Relaxed point defects in BaSnLi2Se4 (I-42m)

Each is one defect in a periodic cell, named by the atoms that it adds and removes. Nearby atoms may have rearranged, and its site needn't be the most stable one. Unless it was free, the lattice is the bulk crystal's, which may come from another functional.

One interstitial Li atom (Ba16Li33Se64Sn16, charge +1), relaxed in r2SCAN:
129
Lattice="0 -14.2794 8.5706 14.2794 0 8.5706 -14.2794 0 8.5706" pbc="T T T"
Li 3.57 -0.004 2.233
Se -1.467 -1.453 2.805
Sn -0.017 -0.003 4.285
Se -1.461 -5.685 5.749
Se -5.724 -1.464 5.74
Se 1.451 -1.46 5.743
Li 3.573 -0.003 6.35
Li 0.001 -10.686 6.435
Li 3.577 -7.13 6.44
Li -0.006 -3.576 6.41
Li 7.139 -3.559 6.438
Li -3.584 -0.008 6.414
Se -2.115 -9.259 7.094
Se -5.023 -5.027 7.092
Se 2.11 -5.034 7.079
Se -9.244 -2.144 7.11
Se -2.132 -2.122 7.082
Se 5.022 -2.085 7.119
Sn 3.567 -3.591 8.547
Ba -0.037 -0.04 8.538
Ba -0.041 -14.248 8.6
Sn 3.563 -10.692 8.586
Ba -7.133 -7.14 8.567
Ba -0.011 -7.143 8.567
Sn -10.707 -3.593 8.583
Sn -3.568 -3.579 8.567
Sn 10.705 -3.554 8.57
Ba -7.101 -0.041 8.598
Se -5.022 -9.257 10.047
Se -2.115 -5.026 10.046
Se 5.022 -5.027 10.038
Se -12.153 -2.078 10.011
Se 2.109 -2.146 10.025
Se 9.229 -2.101 10.044
Se -2.141 -12.16 10.061
Se 2.111 -9.251 10.062
Se -9.249 -5.03 10.06
Se -4.998 -2.124 10.062
Li -3.59 -14.277 10.727
Li -7.14 -10.683 10.7
Li -0.009 -10.709 10.728
Li 3.578 -7.153 10.698
Li -3.568 -7.142 10.721
Li 10.71 -7.143 10.721
Li -7.128 -3.576 10.728
Li 0.004 -3.599 10.699
Li 7.089 -3.537 10.723
Li -3.548 -0.008 10.728
Se -5.73 -12.819 11.401
Se 1.448 -12.824 11.395
Se -8.588 -8.574 11.372
Se -1.463 -8.599 11.388
Se 5.691 -8.606 11.372
Se -12.831 -5.681 11.372
Se -5.675 -5.686 11.39
Se 1.448 -5.712 11.373
Se 8.582 -5.675 11.369
Se -8.586 -1.462 11.393
Se -1.411 -1.469 11.401
Se 5.502 -1.372 11.422
Sn 7.146 -7.149 12.844
Ba 10.703 -3.576 12.85
Ba -3.579 -10.709 12.867
Ba 3.567 -10.705 12.855
Ba -10.707 -10.571 12.856
Sn -0.009 -7.151 12.863
Sn -7.134 -7.135 12.862
Ba 3.565 -3.713 12.858
Ba -10.711 -3.582 12.856
Ba -3.564 -3.577 12.866
Sn -7.125 -0.003 12.855
Sn 0.041 -0.006 12.86
Li 3.588 -0.008 12.904
Sn 7.097 -0.001 12.86
Se -8.766 -12.905 14.309
Se -1.465 -12.833 14.334
Se 5.691 -12.823 14.313
Se -12.829 -8.575 14.333
Se -5.7 -8.608 14.34
Se 1.449 -8.604 14.334
Se 8.602 -8.597 14.319
Se -8.588 -5.681 14.336
Se -1.44 -5.677 14.341
Se 5.691 -5.708 14.331
Se -5.674 -1.451 14.336
Se 1.627 -1.379 14.309
Li -7.184 -10.745 15.002
Li 0.004 -10.728 15.01
Li 7.149 -10.708 14.979
Li 3.565 -7.153 15.007
Li -3.57 -7.144 14.991
Li 10.711 -7.142 14.986
Li 7.14 -3.599 15.003
Li 0.045 -3.542 15
Se 5.031 -9.25 15.647
Li -10.707 -14.276 15.681
Se -5.046 -12.185 15.671
Se 2.122 -12.203 15.695
Se 9.271 -12.165 15.654
Se -12.175 -12.14 15.682
Se -9.255 -9.252 15.676
Se -2.121 -9.271 15.668
Se -5.017 -5.016 15.666
Se 2.115 -5.035 15.674
Se -2.094 -2.103 15.672
Ba 7.163 -14.249 17.113
Sn -3.569 -10.731 17.14
Sn 3.572 -10.689 17.119
Sn 10.707 -10.705 17.138
Ba -7.123 -7.14 17.14
Ba -0.02 -7.143 17.14
Se -9.264 -12.208 18.582
Se -2.09 -12.181 18.616
Se 5.034 -12.134 18.595
Se -5.014 -9.271 18.616
Se 2.118 -9.253 18.609
Se -2.125 -5.013 18.616
Li 3.546 -14.261 18.681
Li -7.141 -10.731 19.266
Li 0.051 -10.745 19.293
Li 3.564 -7.131 19.267
Li 0.004 -3.554 19.266
Se -5.672 -12.834 19.947
Se -1.44 -8.609 19.94
Se 1.638 -12.906 19.999
Ba -3.566 -10.708 21.421
Sn -0.007 -7.134 21.416
Se -1.414 -12.82 22.883
Li -3.554 -14.277 23.558

Se in place of one Li atom (Ba16Li31Se65Sn16, charge +2, atomic moments summing to 0.6 μB), relaxed in r2SCAN:
128
Lattice="0 -14.2794 8.5706 14.2794 0 8.5706 -14.2794 0 8.5706" pbc="T T T"
Se -1.502 -1.464 2.749
Sn -0.097 -0.03 4.268
Se -5.681 -1.461 5.742
Se 1.46 -1.415 5.67
Se -1.454 -5.695 5.753
Li 3.542 -7.129 6.403
Li 0.003 -3.559 6.383
Li -3.584 -0.01 6.437
Se -2.098 -9.245 7.118
Se -5.031 -5.045 7.098
Se 2.113 -4.997 7.068
Se -9.264 -2.111 7.098
Se -2.106 -2.121 7.074
Se 5.009 -2.11 7.07
Ba 0.027 -7.092 8.499
Sn -3.564 -3.578 8.547
Sn -3.599 -10.628 8.577
Ba 7.132 -7.135 8.581
Sn 3.562 -3.551 8.557
Ba -7.108 -0.02 8.557
Ba -0.006 -0.001 8.567
Ba 7.125 -0.024 8.579
Se -9.283 -5.027 10.024
Se -2.102 -5.037 10.028
Se 5.04 -4.983 10.034
Se 9.217 -2.178 10.032
Se -12.188 -2.116 10.025
Se -5.01 -2.131 10.028
Se 2.106 -2.107 10.039
Se -5.03 -9.221 10.095
Se -2.169 -12.142 10.159
Se 2.148 -9.312 10.166
Li -10.558 -0.15 10.546
Li -3.699 -7.023 10.583
Se -0.004 -10.743 10.733
Li -7.141 -3.585 10.661
Li 0.003 -3.554 10.7
Li 7.129 -3.58 10.746
Li -3.569 -0.005 10.705
Li 3.691 -6.996 10.851
Li 10.565 -0.167 10.85
Se 1.419 -12.891 11.248
Se -1.442 -8.55 11.255
Se 1.485 -5.699 11.326
Se -5.68 -12.814 11.383
Se -8.617 -8.604 11.374
Se 5.66 -8.625 11.382
Se -12.829 -5.701 11.37
Se -5.739 -5.674 11.378
Se 8.575 -5.719 11.382
Se -8.546 -1.495 11.374
Se -1.465 -1.458 11.371
Se 5.685 -1.441 11.383
Sn 0.07 -7.136 12.836
Ba -10.699 -3.586 12.83
Ba -3.596 -3.575 12.831
Sn -0.01 -0.007 12.844
Sn -7.148 -14.274 12.864
Ba 3.613 -10.762 12.92
Ba -3.631 -10.678 12.923
Sn 7.126 -7.163 12.863
Sn -7.176 -7.147 12.856
Ba 10.689 -3.62 12.856
Ba 3.569 -3.542 12.855
Sn -7.12 -0.012 12.853
Se -1.482 -5.748 14.245
Se -8.606 -12.817 14.338
Se -1.479 -12.808 14.3
Se 5.716 -12.838 14.339
Se -12.832 -8.605 14.329
Se -5.737 -8.604 14.345
Se 1.461 -8.632 14.297
Se 8.587 -8.62 14.334
Se -8.62 -5.704 14.342
Se 5.663 -5.695 14.314
Se -5.677 -1.453 14.341
Se 1.436 -1.466 14.322
Li -0.026 -3.606 14.948
Li 3.583 -14.271 15.007
Li -7.172 -10.714 15.035
Li -0.007 -10.721 15.006
Li 7.152 -10.729 15.028
Li -3.604 -7.175 15.011
Li 3.567 -7.151 15.005
Li 10.7 -7.139 14.976
Li -7.148 -3.58 14.989
Li 7.131 -3.579 14.988
Li -3.559 -0.027 14.971
Li 3.559 -0.022 14.969
Se -5.028 -5.052 15.64
Se 2.088 -5.037 15.641
Se -2.131 -2.164 15.637
Se -12.196 -12.197 15.685
Se -5.032 -12.167 15.665
Se 2.107 -12.177 15.659
Se 9.297 -12.186 15.74
Se -9.315 -9.254 15.743
Se -2.123 -9.268 15.662
Se 5.016 -9.275 15.66
Sn -10.7 -10.812 17.147
Sn -3.579 -10.72 17.148
Sn 3.561 -10.72 17.144
Ba -0.012 -7.158 17.135
Ba 7.097 -7.141 17.127
Sn -3.583 -3.61 17.125
Sn 3.548 -3.582 17.113
Ba -0.045 -0.067 17.061
Se -2.115 -12.174 18.607
Se 5.015 -12.173 18.617
Se -5.031 -9.262 18.615
Se 2.099 -9.264 18.604
Se -2.123 -5.05 18.607
Se -9.26 -12.219 18.659
Li 3.56 -14.277 19.282
Li -7.125 -10.726 19.288
Li -0.007 -10.718 19.28
Li 7.112 -10.707 19.287
Li -3.573 -7.158 19.282
Li 3.555 -7.153 19.267
Li -0.013 -3.602 19.264
Se -5.678 -12.833 19.944
Se 1.448 -12.826 19.955
Se -1.463 -8.613 19.953
Ba -3.573 -10.724 21.419
Ba 3.556 -10.714 21.421
Sn -0.007 -7.15 21.413
Se -1.462 -12.83 22.899
Li -0.007 -10.717 23.559

One Li vacancy (Ba16Li31Se64Sn16, charge -1), relaxed in r2SCAN:
127
Lattice="0 -14.2794 8.5706 14.2794 0 8.5706 -14.2794 0 8.5706" pbc="T T T"
Se -1.447 -1.468 2.834
Sn 0.002 -7.142 4.292
Ba -3.558 -3.57 4.287
Ba 3.562 -3.567 4.288
Sn 0.048 -0.012 4.273
Se -1.452 -5.697 5.773
Se -5.683 -1.454 5.753
Se 1.446 -1.483 5.796
Li 3.581 -7.153 6.449
Li -3.566 -7.15 6.446
Li -7.136 -3.568 6.426
Li -3.555 0.001 6.402
Li 3.558 -0.005 6.4
Li 0.001 -10.707 6.47
Li 0.001 -3.589 6.452
Se -2.14 -9.281 7.088
Se -5.023 -5.022 7.096
Se 2.117 -5.047 7.115
Se -9.25 -2.115 7.097
Se -2.115 -2.114 7.091
Se 5.029 -2.116 7.096
Ba 0.006 -14.201 8.627
Sn 3.586 -10.663 8.573
Ba -0.004 -7.216 8.628
Sn -3.57 -3.562 8.568
Sn 3.568 -3.569 8.568
Ba -0.001 -0.001 8.565
Se -2.189 -12.232 10.033
Se -5.035 -9.257 10.016
Se 2.2 -9.179 10.032
Se -9.25 -5.029 10.042
Se -2.119 -5.014 10.034
Se 5.039 -5.009 10.04
Se -12.154 -2.121 10.034
Se -5.024 -2.108 10.043
Se 2.119 -2.109 10.042
Se 9.25 -2.123 10.04
Li -7.129 -10.708 10.71
Li 7.136 -10.708 10.711
Li -10.708 -7.139 10.714
Li -3.587 -7.124 10.716
Li 3.592 -7.112 10.705
Li -14.276 -3.56 10.707
Li -7.136 -3.569 10.705
Li 0.004 -3.575 10.707
Li 7.145 -3.566 10.717
Li -10.682 -0.015 10.715
Li -3.565 0.001 10.714
Li 10.699 -0.02 10.706
Se 1.531 -12.901 11.388
Se -5.69 -12.829 11.388
Se -8.594 -8.594 11.377
Se 5.697 -8.586 11.386
Se -1.522 -8.517 11.389
Se -12.828 -5.687 11.384
Se -5.691 -5.675 11.382
Se 1.456 -5.667 11.405
Se 8.606 -5.68 11.379
Se -8.581 -1.465 11.381
Se -1.446 -1.45 11.382
Se 5.681 -1.455 11.378
Ba -3.492 -10.713 12.794
Ba 3.495 -10.7 12.795
Sn -0.041 -7.123 12.842
Ba -10.705 -10.71 12.857
Ba 10.708 -10.706 12.857
Sn -7.136 -7.143 12.851
Sn 7.149 -7.134 12.851
Ba -3.558 -3.568 12.859
Ba 3.562 -3.563 12.856
Sn 7.135 -0.001 12.851
Se -1.424 -12.852 14.331
Se -8.589 -12.828 14.331
Se 5.665 -12.821 14.306
Se -12.821 -8.6 14.327
Se -5.659 -8.593 14.307
Se 1.431 -8.563 14.33
Se 8.597 -8.586 14.33
Se -8.588 -5.682 14.324
Se 5.69 -5.681 14.325
Se -5.686 -1.452 14.324
Se 1.459 -1.437 14.343
Se -1.438 -5.653 14.365
Li 0.002 -10.707 14.938
Li -10.706 -14.265 15.018
Li 10.705 -14.263 15.019
Li -7.116 -10.711 14.971
Li 7.123 -10.705 14.97
Li -3.551 -7.13 14.971
Li 3.562 -7.137 14.972
Li -7.137 -3.568 14.996
Li 0.007 -3.548 15.021
Se -5.007 -12.165 15.648
Se 9.226 -12.152 15.626
Se -9.219 -9.265 15.627
Se 5.013 -9.251 15.648
Se 2.11 -12.163 15.659
Se -12.133 -12.135 15.658
Se -2.104 -9.253 15.661
Se -5.023 -5.02 15.667
Se 2.123 -5.023 15.66
Se -2.109 -2.09 15.686
Ba -7.137 -14.271 17.135
Ba 7.142 -14.27 17.134
Sn 10.698 -10.752 17.145
Sn -3.565 -10.708 17.126
Sn 3.567 -10.707 17.126
Ba -7.139 -7.147 17.133
Ba 0.003 -7.135 17.134
Ba 7.14 -7.148 17.136
Sn -3.563 -3.565 17.139
Sn 3.575 -3.574 17.138
Se -9.238 -12.157 18.587
Se -2.116 -12.158 18.614
Se 5.024 -12.155 18.607
Se -5.018 -9.259 18.608
Se 2.123 -9.256 18.614
Se -2.112 -5.025 18.613
Li 3.573 -14.275 19.276
Li 0.003 -10.707 19.279
Li -3.566 -7.14 19.277
Se -5.679 -12.824 19.949
Se 1.454 -12.827 19.947
Se -1.448 -8.589 19.946
Sn -7.141 -14.274 21.421
Sn 0.001 -14.274 21.432
Se -1.453 -12.815 22.898
